Relaxed structures: P63/mmc Er(0001) on Fm-3m SrS(100)

5 cells of Er(0001) on 3 of SrS(100), with [1-100] along [001]; the film is strained by +1.3% and −2.5% in the plane and +0.6% along its normal. The learned potential PET-MAD placed the film on the substrate, for up to three pairs of terminations. DFT then relaxed up to 6 Å on each side of the interface, with the rest of the substrate held and the rest of the film rigid, and the same atoms of each slab alone.

The interface (Er25S18Sr18), relaxed in r2SCAN+rVV10:
61
Lattice="4.2603 4.2603 0 -8.5205 4.2603 0 0 0 43.2" pbc="T T F"
S 0.004 0.003 6.719
S -4.257 4.264 6.719
S 0.004 4.264 6.719
Sr -2.126 2.133 6.765
Sr -6.387 6.393 6.765
Sr -2.126 6.393 6.765
Sr 0.005 0.004 9.707
S -2.127 2.134 9.722
S 2.133 2.134 9.722
Sr -4.255 4.264 9.707
Sr 0.005 4.264 9.707
S -2.127 6.395 9.722
S 0 0 12.729
Sr -2.13 2.13 12.729
Sr 2.13 2.13 12.729
S -4.26 4.26 12.729
S 0 4.26 12.729
Sr -2.13 6.39 12.729
Sr 0 0 15.741
S -2.13 2.13 15.741
S 2.13 2.13 15.741
Sr -4.26 4.26 15.741
Sr 0 4.26 15.741
S -2.13 6.39 15.741
S 0.008 4.265 18.702
Sr -2.121 2.135 18.756
S -8.514 4.258 18.787
S -4.259 4.261 18.787
Sr -6.378 6.383 18.761
Sr -2.135 6.397 18.761
Sr 0.026 4.28 21.599
S -2.106 2.146 21.799
S 2.08 2.191 21.794
Sr -4.292 4.297 21.832
S -2.068 6.331 21.797
Sr -4.213 8.486 21.829
Er 1.575 2.566 24.503
Er -1.681 5.826 24.503
Er -2.066 2.18 24.553
Er -4.654 4.506 25.475
Er -4.001 8.106 25.476
Er 0.58 4.843 27.302
Er -0.324 1.505 27.845
Er -5.508 6.501 27.834
Er -2.012 7.271 27.842
Er -2.759 3.933 27.858
Er -2.245 2.006 30.513
Er 1.163 2.858 30.513
Er -4.801 4.562 30.513
Er -1.393 5.415 30.513
Er -3.949 7.971 30.513
Er -0.287 1.401 33.419
Er -2.843 3.957 33.419
Er 0.565 4.809 33.419
Er -5.4 6.513 33.419
Er -1.991 7.365 33.419
Er -2.236 2 36.204
Er 1.172 2.852 36.204
Er -4.792 4.556 36.204
Er -1.384 5.408 36.204
Er -3.94 7.964 36.204

The strained slab of P63/mmc Er(0001) alone (Er25), relaxed in r2SCAN+rVV10:
25
Lattice="4.2603 4.2603 0 -8.5205 4.2603 0 0 0 25.6" pbc="T T F"
Er -2.217 2.053 7.294
Er 1.192 2.906 7.308
Er -4.772 4.611 7.301
Er -1.363 5.461 7.3
Er -3.921 8.017 7.295
Er -0.27 1.435 10.023
Er -6.234 3.14 10.023
Er -2.825 3.992 10.023
Er 0.582 4.844 10.026
Er -5.381 6.548 10.026
Er -2.227 2.031 12.813
Er 1.181 2.883 12.813
Er -4.783 4.587 12.813
Er -1.375 5.439 12.813
Er -3.931 7.995 12.813
Er -0.269 1.426 15.719
Er -6.233 3.13 15.719
Er -2.825 3.982 15.719
Er 0.583 4.834 15.719
Er -5.381 6.538 15.719
Er -2.218 2.025 18.503
Er 1.191 2.877 18.503
Er -4.774 4.581 18.503
Er -1.365 5.433 18.503
Er -3.922 7.989 18.503
